Relaxed structures from a DFT study of Se on O's site in ZrO2 (P21/c)

They can include metastable forms and reference structures, such as a clean host or a free molecule. Learned potentials proposed many of the starting structures, and made any amorphous part.

A periodic cell (O95SeZr48, charge +2), relaxed in r2SCAN:
144
Lattice="-4.2817 -10.4501 -5.2588 4.2817 -10.4501 5.2588 -11.1779 5.2251 5.2588" pbc="T T T"
Zr -3.402 -10.251 -3.72
O -4.959 -9.121 -2.731
O -4.483 -11.81 -2.5
O -4.46 -6.577 -2.518
O -2.622 -14.785 -1.814
O -7.79 -9.6 -1.804
O -2.624 -9.563 -1.825
O -2.679 -4.377 -1.789
Zr -6.059 -10.678 -1.514
Zr -6.04 -5.445 -1.538
Zr -3.818 -13.285 -1.094
Zr -8.956 -8.059 -1.104
Zr -3.839 -8.078 -1.098
O -2.04 -17.384 -0.792
O -7.249 -12.194 -0.808
O -2.097 -12.176 -0.794
O -7.222 -6.991 -0.839
O -2.126 -6.973 -0.778
O -12.42 -6.932 -0.774
O -0.244 -19.638 -0.123
O -5.394 -14.4 -0.107
O -0.241 -14.393 -0.115
O -10.552 -9.179 -0.125
O -5.41 -9.189 -0.101
O -0.242 -9.183 -0.118
O -10.55 -3.983 -0.107
O -5.386 -3.953 -0.103
O -0.245 -3.966 -0.083
O -4.92 -11.712 0.138
O -10.066 -6.509 0.108
O -4.919 -6.488 0.11
O -3.068 -13.903 0.842
O -8.228 -8.707 0.815
O -3.079 -8.737 0.811
O -13.397 -3.524 0.788
O -3.057 -3.496 0.813
O -8.245 -3.413 0.861
Zr -1.298 -18.057 1.114
Zr -6.489 -12.851 1.111
Zr -1.331 -12.831 1.105
Zr -11.65 -7.614 1.106
Zr -6.516 -7.606 1.071
Zr -1.352 -7.645 1.128
Zr -11.717 -2.457 1.098
Zr -6.446 -2.459 1.053
Zr -1.33 -2.408 1.114
Zr 0.899 -15.454 1.516
Zr -4.216 -15.422 1.546
Zr -9.399 -10.233 1.534
Zr -4.267 -10.232 1.529
Zr 0.912 -10.225 1.498
Zr -9.429 -5.002 1.515
Zr -4.233 -5.002 1.513
Zr 0.895 -5.017 1.544
Zr -4.193 0.236 1.507
O -2.495 -16.523 1.811
O -7.664 -11.324 1.833
O -2.515 -11.287 1.83
O -12.853 -6.129 1.837
O -7.68 -6.061 1.784
O -2.519 -0.889 1.819
O -7.729 -0.786 1.803
O -2.558 -6.148 1.868
O -5.825 -14.319 2.521
O -0.682 -14.325 2.515
O -10.965 -9.103 2.511
O -5.834 -9.082 2.529
O -0.644 -9.125 2.484
O -10.994 -3.883 2.516
O -5.822 -3.884 2.494
O -0.694 -3.902 2.534
O -5.798 1.365 2.501
O -5.318 -17 2.744
O -10.5 -11.79 2.729
O -0.154 -11.795 2.723
O -10.5 -6.559 2.735
O -5.382 -6.537 2.709
O -5.422 -1.335 2.724
O -5.329 -11.762 2.79
O -0.216 -6.573 2.765
O -10.572 -1.362 2.81
O -8.662 0.986 3.282
O -8.636 -14.804 3.416
O 1.69 -9.564 3.415
O -3.431 -9.39 3.443
O -3.515 -4.362 3.447
O -8.675 -4.338 3.445
O -3.531 -14.859 3.49
O -8.643 -9.57 3.456
Zr -6.926 -15.912 3.74
Zr -12.061 -10.654 3.731
Zr -6.947 -10.685 3.747
Zr -1.693 -10.673 3.692
Zr -12.09 -5.45 3.732
Zr -6.969 -5.393 3.719
Zr -1.788 -5.445 3.749
Zr -12.17 -0.225 3.815
Zr -6.923 -0.177 3.76
Zr -9.859 -13.292 4.129
Zr 0.472 -13.269 4.149
Zr -9.846 -8.046 4.149
Zr 0.555 -8.039 4.119
Zr -4.805 -7.918 4.055
Zr -4.693 -2.821 4.145
Zr -4.673 -13.285 4.159
Zr -9.861 -2.84 4.184
Zr -9.852 2.407 4.174
O -2.855 -12.356 4.329
O -8.137 -12.208 4.425
O 2.205 -12.197 4.434
O -8.097 -6.958 4.426
O -8.142 -1.671 4.416
O -3.021 -6.983 4.563
O -0.907 -9.123 5.083
O -6.268 -3.942 5.126
O -6.209 -9.125 5.21
O -5.881 -11.754 5.405
O -10.896 -11.71 5.365
O -0.609 -11.707 5.363
O -10.929 -6.49 5.36
O -5.768 -6.489 5.358
O -0.605 -6.456 5.38
O -10.97 -1.282 5.409
O -5.783 -1.26 5.368
O -10.943 3.946 5.386
Se -3.35 -9.955 5.621
O -9.064 1.682 6.034
O -9.097 -8.696 6.077
O 1.283 -8.695 6.101
O -9.075 -3.48 6.052
O -3.923 -3.513 6.061
Zr -7.396 -7.583 6.364
Zr -2.046 -7.548 6.372
Zr -7.353 -2.379 6.355
Zr -5.106 -5.008 6.787
Zr -5.487 -10.329 6.907
O -8.526 -11.304 7.074
O -3.427 -6.239 7.109
O -8.536 -6.072 7.056
O -8.56 -0.897 7.089
O -6.837 -9.08 7.833
O -6.685 -3.88 7.753
O -6.219 -6.571 7.997
Zr -7.787 -5.446 8.993

A periodic cell (O95SeZr48), relaxed in r2SCAN:
144
Lattice="-4.2817 -10.4501 -5.2588 4.2817 -10.4501 5.2588 -11.1779 5.2251 5.2588" pbc="T T T"
Zr -3.356 -10.222 -3.73
O -4.96 -9.139 -2.765
O -4.475 -11.82 -2.514
O -4.532 -6.635 -2.544
O -2.644 -14.819 -1.798
O -7.787 -9.6 -1.836
O -2.649 -9.622 -1.784
O -2.883 -4.644 -1.705
Zr -6.043 -10.675 -1.549
Zr -6.108 -5.523 -1.539
Zr -3.822 -13.292 -1.098
Zr -8.989 -8.078 -1.108
Zr -3.823 -8.076 -1.104
O -7.222 -12.2 -0.855
O -2.041 -7.068 -0.85
O -2.069 -17.429 -0.846
O -2.077 -12.21 -0.83
O -12.397 -6.965 -0.83
O -7.254 -7.016 -0.819
O -0.178 -19.547 -0.121
O -5.404 -14.424 -0.117
O -0.252 -14.401 -0.102
O -10.555 -9.176 -0.112
O -5.405 -9.202 -0.123
O -0.226 -9.21 -0.1
O -5.535 -4.058 -0.061
O -10.557 -3.957 -0.107
O -0.193 -4.046 -0.051
O -4.912 -11.724 0.108
O -10.065 -6.494 0.115
O -4.912 -6.533 0.105
O -3.094 -13.928 0.831
O -8.229 -8.709 0.826
O -3.085 -8.702 0.836
O -13.352 -3.444 0.845
O -3.145 -3.45 0.811
O -8.271 -3.452 0.86
Zr -1.339 -18.075 1.087
Zr -6.485 -12.834 1.096
Zr -1.356 -12.838 1.083
Zr -11.651 -7.619 1.101
Zr -6.496 -7.622 1.111
Zr -1.328 -7.648 1.108
Zr -1.332 -2.454 1.139
Zr -11.609 -2.384 1.126
Zr -6.537 -2.398 1.143
Zr -4.277 -15.462 1.526
Zr 0.891 -15.478 1.55
Zr -9.402 -10.229 1.537
Zr -4.266 -10.234 1.52
Zr 0.963 -10.23 1.497
Zr -9.415 -5.02 1.54
Zr -4.259 -5.028 1.533
Zr 0.913 -5.028 1.528
Zr -4.25 0.195 1.511
O -2.505 -0.887 1.733
O -2.559 -16.573 1.795
O -7.663 -11.311 1.808
O -2.541 -11.305 1.785
O -12.801 -6.07 1.806
O -7.667 -6.078 1.801
O -2.504 -6.089 1.78
O -7.674 -0.845 1.806
O -0.79 -14.368 2.51
O -5.839 -14.32 2.514
O -10.978 -9.09 2.524
O -5.839 -9.1 2.519
O -0.652 -9.119 2.526
O -10.984 -3.877 2.53
O -5.837 -3.878 2.531
O -0.69 -3.896 2.526
O -5.827 1.336 2.507
O -5.353 -17.035 2.747
O -10.485 -11.755 2.749
O -5.343 -11.792 2.747
O -0.264 -11.829 2.726
O -5.35 -6.57 2.737
O -0.187 -6.58 2.742
O -5.35 -1.341 2.733
O -10.495 -6.571 2.752
O -10.517 -1.336 2.758
O 1.703 -9.594 3.437
O -3.51 -4.378 3.448
O -3.547 -14.85 3.469
O -8.65 -14.791 3.452
O -8.666 -9.608 3.475
O -3.527 -9.598 3.459
O -8.681 -4.386 3.495
O -8.654 0.895 3.468
Zr -6.93 -15.893 3.736
Zr -1.797 -10.667 3.714
Zr -12.068 -10.65 3.737
Zr -6.898 -10.64 3.738
Zr -1.772 -5.461 3.728
Zr -12.069 -5.449 3.74
Zr -6.931 -0.195 3.723
Se 2.476 -12.623 3.767
Zr -6.939 -5.449 3.754
Zr -12.139 -0.232 3.753
Zr 0.151 -13.396 4.144
Zr 0.474 -8.071 4.148
Zr -4.686 -2.829 4.137
Zr -4.698 -13.287 4.156
Zr -9.759 -13.203 4.16
Zr -9.833 -8.06 4.168
Zr -4.701 -8.046 4.162
Zr -9.853 -2.815 4.161
Zr -9.88 2.421 4.163
O -2.938 -12.24 4.422
O -8.068 -7.046 4.398
O -2.942 -6.993 4.417
O -8.094 -1.75 4.4
O -8.055 -12.178 4.45
O -1.104 -9.211 5.141
O -6.255 -3.945 5.132
O -6.27 -9.165 5.159
O -0.652 -11.767 5.36
O -10.928 -11.697 5.373
O -5.761 -11.703 5.381
O -10.919 -6.498 5.378
O -5.758 -6.489 5.351
O -0.624 -6.512 5.364
O -10.953 -1.294 5.373
O -5.774 -1.249 5.359
O -10.939 4.017 5.394
O -9.125 -8.673 6.138
O -3.938 -8.692 6.083
O 1.221 -8.729 6.056
O -3.926 -3.454 6.058
O -9.148 -3.351 6.113
O -9.114 1.784 6.098
Zr -7.356 -2.351 6.323
Zr -7.386 -7.577 6.401
Zr -2.2 -7.628 6.355
Zr -5.079 -5.007 6.736
Zr -5.134 -10.205 6.795
O -8.335 -5.785 6.762
O -3.342 -6.058 7.031
O -8.495 -0.81 7.037
O -8.525 -11.278 7.051
O -6.608 -3.777 7.73
O -6.665 -9.114 7.778
O -6.102 -6.493 7.969
Zr -7.604 -5.177 8.896

A periodic cell (O95SeZr48, charge -1, net moment 1 μB), relaxed in r2SCAN:
144
Lattice="-4.2817 -10.4501 -5.2588 4.2817 -10.4501 5.2588 -11.1779 5.2251 5.2588" pbc="T T T"
Zr -3.359 -10.224 -3.73
O -4.963 -9.142 -2.764
O -4.477 -11.822 -2.519
O -4.514 -6.64 -2.549
O -2.646 -14.819 -1.802
O -7.785 -9.602 -1.833
O -2.652 -9.631 -1.786
O -2.85 -4.662 -1.731
Zr -6.044 -10.678 -1.551
Zr -6.071 -5.495 -1.533
Zr -3.822 -13.292 -1.099
Zr -8.972 -8.073 -1.109
Zr -3.821 -8.076 -1.105
O -7.223 -12.203 -0.854
O -2.034 -7.084 -0.852
O -2.069 -17.426 -0.845
O -2.075 -12.212 -0.833
O -12.397 -6.968 -0.832
O -7.241 -7.017 -0.815
O -0.182 -19.552 -0.116
O -5.405 -14.422 -0.119
O -0.243 -14.4 -0.117
O -10.55 -9.175 -0.116
O -5.406 -9.206 -0.124
O -0.227 -9.217 -0.099
O -10.566 -3.962 -0.11
O -0.198 -4.044 -0.058
O -5.64 -4.063 0.011
O -4.912 -11.727 0.104
O -10.063 -6.492 0.114
O -4.896 -6.547 0.117
O -3.095 -13.929 0.823
O -8.231 -8.705 0.83
O -3.081 -8.71 0.835
O -3.154 -3.483 0.806
O -13.354 -3.447 0.845
O -8.297 -3.428 0.875
Zr -1.341 -18.069 1.094
Zr -6.482 -12.837 1.096
Zr -1.346 -12.84 1.091
Zr -11.648 -7.619 1.095
Zr -6.497 -7.617 1.107
Zr -1.331 -7.646 1.106
Zr -1.346 -2.456 1.127
Zr -11.601 -2.389 1.12
Zr -6.511 -2.401 1.131
Zr -4.265 -15.458 1.533
Zr 0.898 -15.476 1.547
Zr -9.403 -10.231 1.532
Zr -4.266 -10.236 1.521
Zr 0.956 -10.241 1.502
Zr -9.41 -5.011 1.538
Zr -4.28 -5.037 1.546
Zr 0.907 -5.026 1.523
Zr -4.26 0.196 1.503
O -2.513 -0.896 1.733
O -2.56 -16.58 1.797
O -7.662 -11.309 1.8
O -2.556 -11.314 1.787
O -12.801 -6.072 1.8
O -7.669 -6.074 1.807
O -2.511 -6.098 1.789
O -7.676 -0.84 1.814
O -0.817 -14.384 2.478
O -5.845 -14.323 2.513
O -10.978 -9.092 2.515
O -5.842 -9.101 2.517
O -0.652 -9.117 2.525
O -10.988 -3.882 2.531
O -0.696 -3.898 2.521
O -5.826 1.337 2.504
O -5.84 -3.878 2.568
O -5.351 -17.036 2.746
O -10.487 -11.757 2.746
O -5.347 -11.795 2.744
O -0.279 -11.828 2.713
O -10.497 -6.575 2.746
O -5.357 -6.574 2.745
O -0.186 -6.578 2.742
O -5.344 -1.344 2.738
O -10.504 -1.345 2.752
O 1.703 -9.59 3.437
O -8.654 -14.797 3.456
O -3.543 -14.835 3.463
O -8.669 -9.615 3.472
O -3.528 -9.597 3.46
O -8.688 -4.392 3.504
O -3.508 -4.378 3.455
O -8.655 0.892 3.476
Zr -6.928 -15.895 3.735
Zr -1.788 -10.676 3.714
Zr -12.068 -10.65 3.736
Zr -6.898 -10.642 3.736
Zr -12.068 -5.454 3.738
Zr -1.772 -5.46 3.729
Zr -12.138 -0.236 3.735
Zr -6.933 -0.199 3.719
Se 2.446 -12.621 3.761
Zr -6.942 -5.448 3.764
Zr 0.473 -8.07 4.147
Zr -4.69 -2.83 4.145
Zr 0.135 -13.453 4.166
Zr -4.693 -13.291 4.161
Zr -9.765 -13.206 4.162
Zr -9.831 -8.061 4.16
Zr -4.7 -8.051 4.164
Zr -9.857 -2.818 4.164
Zr -9.885 2.418 4.162
O -8.054 -12.188 4.438
O -2.938 -12.237 4.422
O -8.065 -7.051 4.396
O -2.946 -6.989 4.421
O -8.095 -1.755 4.405
O -1.11 -9.193 5.135
O -6.261 -3.947 5.149
O -6.269 -9.166 5.154
O -10.926 -11.7 5.366
O -5.766 -11.698 5.374
O -0.649 -11.731 5.357
O -10.91 -6.502 5.37
O -5.758 -6.488 5.357
O -0.623 -6.507 5.364
O -10.951 -1.296 5.376
O -5.777 -1.252 5.361
O -10.944 4.014 5.391
O -9.12 -8.672 6.127
O -3.939 -8.688 6.086
O 1.22 -8.731 6.053
O -3.929 -3.454 6.066
O -9.153 -3.353 6.118
O -9.115 1.784 6.097
Zr -7.363 -2.355 6.327
Zr -7.387 -7.582 6.405
Zr -2.198 -7.626 6.354
Zr -5.083 -5.008 6.744
Zr -5.127 -10.212 6.795
O -8.337 -5.787 6.762
O -8.51 -11.286 7.03
O -3.344 -6.058 7.031
O -8.499 -0.808 7.036
O -6.614 -3.779 7.738
O -6.654 -9.113 7.772
O -6.104 -6.494 7.973
Zr -7.609 -5.189 8.904
